Relaxed structures: Pnma SrNbO3(010) on Pnma SrHfO3(010)

1 cell of SrNbO3(010) on 1 of SrHfO3(010), with [100] along [001]; the film is strained by +1.7% and +1.5% in the plane and −0.8% along its normal. The learned potential PET-MAD placed the film on the substrate, for up to three pairs of terminations. DFT then relaxed up to 6 Å on each side of the interface, with the rest of the substrate held and the rest of the film rigid, and the same atoms of each slab alone.

The interface (10 Hf, 6 Nb, 48 O and 16 Sr atoms), relaxed in r2SCAN+rVV10:
80
Lattice="5.7614 0 0 0 5.779 0 0 0 44.8" pbc="T T F"
O 4.234 1.351 7.19
O 4.414 4.239 7.183
Hf 5.706 0.008 7.439
Hf 2.937 2.899 7.44
O 1.383 1.493 7.621
O 1.503 4.384 7.622
Sr 0.044 2.965 9.25
Sr 2.836 0.076 9.253
O 3.25 2.837 9.379
O 5.396 5.722 9.378
O 1.238 1.646 11.119
O 1.643 4.537 11.123
Hf 2.87 2.878 11.425
Hf 0.008 5.767 11.425
O 4.139 1.263 11.703
O 4.503 4.152 11.703
O 0.393 0.079 13.448
Sr 5.731 2.748 13.448
O 2.488 2.969 13.448
Sr 2.91 5.638 13.448
O 4.139 1.263 15.193
O 4.503 4.152 15.193
Hf 0 0 15.485
Hf 2.881 2.889 15.485
O 1.258 1.627 15.776
O 1.622 4.516 15.776
Sr 2.851 0.141 17.521
O 3.273 2.81 17.521
Sr 0.03 3.031 17.521
O 5.369 5.7 17.521
O 1.258 1.627 19.266
O 1.622 4.516 19.266
Hf 0 0 19.558
Hf 2.881 2.889 19.558
O 4.139 1.263 19.849
O 4.503 4.152 19.849
O 0.388 0.109 21.594
Sr 5.735 2.735 21.593
O 2.491 2.961 21.594
Sr 2.913 5.627 21.605
O 4.544 4.115 23.35
O 4.101 1.223 23.424
Hf 2.869 2.885 23.63
Hf 0.016 5.765 23.629
O 1.212 1.676 23.93
O 1.685 4.579 23.861
Sr 2.888 0.067 25.698
O 3.187 2.95 25.668
Sr 5.756 2.985 25.718
O 5.466 5.649 25.668
O 1.42 1.486 27.459
O 1.472 4.376 27.612
Nb 5.758 0.03 27.682
O 4.306 1.438 27.741
Nb 2.894 2.9 27.682
O 4.348 4.328 27.904
Sr 2.89 0.008 29.657
O 0.141 0.161 29.654
O 2.762 2.758 29.654
Sr 5.757 2.901 29.666
O 4.293 4.385 31.488
O 1.409 4.301 31.57
Nb 0.028 0.001 31.654
O 4.375 1.498 31.742
Nb 2.882 2.906 31.654
O 1.496 1.411 31.835
Sr 2.951 0.017 33.607
Sr 0.072 2.896 33.603
O 2.858 3.148 33.677
O 5.733 5.541 33.677
O 1.495 1.398 35.47
O 4.379 1.519 35.469
Nb 2.865 2.919 35.681
Nb 5.745 5.775 35.681
O 1.365 4.279 35.836
O 4.243 4.417 35.84
Sr 2.747 0.136 37.412
Sr 5.631 2.775 37.407
O 0.096 0.327 37.631
O 2.969 2.579 37.632

The strained slab of Pnma SrNbO3(010) alone (6 Nb, 18 O and 6 Sr atoms), relaxed in r2SCAN+rVV10:
30
Lattice="5.7614 0 0 0 5.779 0 0 0 23.04" pbc="T T F"
O 1.439 1.455 6.53
O 4.321 1.454 6.531
Nb 5.758 0.033 6.63
Nb 2.877 2.876 6.63
O 1.439 4.342 6.666
O 4.319 4.346 6.668
Sr 5.752 2.91 8.367
Sr 2.872 5.777 8.368
O 0.014 0.155 8.535
O 2.892 2.749 8.535
O 1.382 4.271 10.399
O 4.263 4.409 10.396
Nb 2.895 2.903 10.523
Nb 0.014 5.777 10.523
O 1.516 1.385 10.673
O 4.397 1.516 10.67
Sr 2.954 0.011 12.461
Sr 0.075 2.89 12.457
O 2.861 3.142 12.532
O 5.736 5.536 12.532
O 1.498 1.392 14.324
O 4.382 1.514 14.324
Nb 2.868 2.914 14.536
Nb 5.748 5.769 14.536
O 1.368 4.273 14.69
O 4.246 4.411 14.695
Sr 2.75 0.13 16.267
Sr 5.635 2.769 16.262
O 0.099 0.322 16.486
O 2.972 2.573 16.486

The interface (10 Hf, 6 Nb, 48 O and 16 Sr atoms), relaxed in r2SCAN+rVV10:
80
Lattice="5.7614 0 0 0 5.779 0 0 0 44.8" pbc="T T F"
O 3.241 2.734 7.242
O 5.402 5.622 7.242
Sr 2.999 0.218 7.382
Sr 5.648 3.11 7.386
O 1.177 1.712 9.004
O 1.706 4.602 9.005
Hf 0.015 0.022 9.238
Hf 2.866 2.91 9.238
O 4.068 1.192 9.525
O 4.577 4.08 9.526
O 0.386 0.096 11.321
Sr 5.743 2.741 11.338
O 2.497 2.986 11.321
Sr 2.902 5.629 11.336
O 4.139 1.263 13.061
O 4.503 4.152 13.061
Hf 0 0 13.352
Hf 2.881 2.889 13.352
O 1.258 1.627 13.643
O 1.622 4.516 13.643
Sr 2.851 0.141 15.389
O 3.273 2.81 15.389
Sr 0.03 3.031 15.389
O 5.369 5.7 15.389
O 1.258 1.627 17.134
O 1.622 4.516 17.134
Hf 0 0 17.425
Hf 2.881 2.889 17.425
O 4.139 1.263 17.716
O 4.503 4.152 17.716
O 0.393 0.079 19.462
Sr 5.731 2.748 19.462
O 2.488 2.969 19.462
Sr 2.91 5.638 19.462
O 4.127 1.249 21.201
O 4.516 4.139 21.232
Hf 0.005 0.005 21.492
Hf 2.878 2.888 21.492
O 1.243 1.643 21.785
O 1.636 4.529 21.799
Sr 2.863 0.154 23.529
O 3.253 2.763 23.536
Sr 0.027 3.044 23.544
O 5.384 5.733 23.536
O 1.671 4.566 25.299
O 1.209 1.68 25.412
Hf 5.746 0.008 25.568
Hf 2.899 2.909 25.566
O 4.579 4.079 25.762
O 4.084 1.21 25.878
Sr 0.009 2.848 27.626
O 2.622 3.056 27.613
O 0.268 5.668 27.613
Sr 2.861 5.696 27.655
O 4.309 1.418 29.42
O 1.433 1.442 29.63
Nb 2.87 2.864 29.623
O 4.336 4.308 29.615
Nb 0.016 5.772 29.623
O 1.453 4.333 29.844
O 5.67 0.164 31.615
O 2.952 2.7 31.615
Sr 0.012 2.881 31.642
Sr 2.914 5.767 31.643
O 4.393 4.244 33.47
O 1.511 4.403 33.468
Nb 2.875 2.871 33.613
Nb 5.756 5.775 33.613
O 4.234 1.354 33.733
O 1.352 1.514 33.735
O 2.877 3.014 35.6
O 5.757 5.629 35.602
Sr 2.841 0.007 35.741
Sr 5.721 2.871 35.742
O 1.416 1.44 37.478
O 4.299 1.44 37.476
Nb 2.851 2.908 37.521
Nb 5.732 5.755 37.52
O 1.417 4.329 37.593
O 4.295 4.331 37.596

The strained slab of Pnma SrNbO3(010) alone (6 Nb, 18 O and 6 Sr atoms), relaxed in r2SCAN+rVV10:
30
Lattice="5.7614 0 0 0 5.779 0 0 0 23.04" pbc="T T F"
O 2.691 3.167 6.582
O 0.192 5.474 6.581
Sr 0.095 2.982 6.775
Sr 2.787 5.658 6.776
O 4.315 1.421 8.249
O 1.434 1.442 8.422
Nb 0.001 0.001 8.485
Nb 2.893 2.862 8.484
O 4.338 4.308 8.619
O 1.458 4.335 8.795
O 5.69 0.22 10.486
O 2.933 2.641 10.486
Sr 0.038 2.887 10.572
Sr 2.913 5.755 10.57
O 4.398 4.24 12.36
O 1.516 4.4 12.358
Nb 2.88 2.868 12.503
Nb 5.761 5.772 12.503
O 4.238 1.351 12.623
O 1.357 1.511 12.625
O 2.881 3.011 14.49
O 0 5.626 14.491
Sr 2.845 0.004 14.631
Sr 5.726 2.868 14.632
O 1.42 1.437 16.368
O 4.303 1.437 16.366
Nb 2.856 2.905 16.411
Nb 5.736 5.752 16.41
O 1.421 4.325 16.483
O 4.299 4.328 16.486

The interface (10 Hf, 6 Nb, 48 O and 16 Sr atoms), relaxed in r2SCAN+rVV10:
80
Lattice="5.7614 0 0 0 5.779 0 0 0 44.8" pbc="T T F"
O 3.241 2.734 7.114
O 5.402 5.622 7.113
Sr 2.999 0.218 7.253
Sr 5.648 3.11 7.257
O 1.177 1.712 8.876
O 1.706 4.602 8.876
Hf 0.015 0.022 9.109
Hf 2.866 2.91 9.109
O 4.068 1.192 9.397
O 4.577 4.08 9.397
O 0.386 0.096 11.192
Sr 5.743 2.741 11.209
O 2.497 2.986 11.192
Sr 2.902 5.629 11.208
O 4.139 1.263 12.932
O 4.503 4.152 12.932
Hf 0 0 13.224
Hf 2.881 2.889 13.224
O 1.258 1.627 13.515
O 1.622 4.516 13.515
Sr 2.851 0.141 15.26
O 3.273 2.81 15.26
Sr 0.03 3.031 15.26
O 5.369 5.7 15.26
O 1.258 1.627 17.005
O 1.622 4.516 17.005
Hf 0 0 17.297
Hf 2.881 2.889 17.297
O 4.139 1.263 17.588
O 4.503 4.152 17.588
O 0.393 0.079 19.333
Sr 5.731 2.748 19.333
O 2.488 2.969 19.333
Sr 2.91 5.638 19.333
O 4.114 1.234 21.144
O 4.549 4.116 21.11
Hf 2.866 2.887 21.363
Hf 0.025 5.764 21.368
O 1.701 4.592 21.575
O 1.214 1.679 21.674
O 3.165 2.961 23.404
O 5.48 5.648 23.415
Sr 2.904 0.034 23.462
Sr 5.742 2.969 23.465
O 1.446 4.338 25.118
O 4.377 1.491 25.298
Hf 0 0.025 25.431
Hf 2.899 2.906 25.412
O 1.497 1.423 25.469
O 4.313 4.369 25.689
Nb 1.471 1.451 27.708
O 2.923 2.915 27.664
O 0.025 5.756 27.735
O 0.041 2.885 27.81
Nb 4.364 4.325 27.758
O 2.914 0.005 27.926
Sr 4.358 1.446 29.556
Sr 1.475 4.331 29.56
O 1.482 1.567 29.715
O 4.359 4.201 29.734
O 5.734 0.059 31.595
O 2.858 5.722 31.592
Nb 1.485 1.436 31.683
Nb 4.365 4.349 31.709
O 0.103 2.949 31.846
O 2.985 2.837 31.873
Sr 4.421 1.455 33.646
Sr 1.543 4.334 33.642
O 1.442 1.201 33.716
O 4.328 4.586 33.716
O 2.965 2.836 35.509
O 0.088 2.958 35.508
Nb 1.454 1.434 35.72
Nb 4.336 4.358 35.721
O 5.714 0.076 35.879
O 2.836 5.717 35.875
Sr 1.341 4.213 37.446
Sr 4.217 1.574 37.451
O 1.566 1.766 37.67
O 4.439 4.017 37.671
